Relaxed crystal structures

Mn6Co5Ge (Pmmm), relaxed in r2SCAN:
{"group": "Pmmm", "cell": {"a": 4.075, "b": 4.056, "c": 8.69}, "sites": [["Ge", "1a", 0, 0, 0], ["Mn", "1f", 0.5, 0.5, 0], ["Co", "2r", 0, 0.5, 0.1646], ["Co", "2s", 0.5, 0, 0.1644], ["Mn", "2q", 0, 0, 0.3239], ["Mn", "2t", 0.5, 0.5, 0.326], ["Co", "1g", 0, 0.5, 0.5], ["Mn", "1d", 0.5, 0, 0.5]]}

Mn3CoSi (P213), relaxed in PBEsol:
{"group": "P2_13", "cell": {"a": 6.009}, "sites": [["Mn", "12b", 0.0459, 0.1199, 0.7995], ["Co", "4a", 0.1877, 0.1877, 0.1877], ["Si", "4a", 0.5628, 0.5628, 0.5628]]}
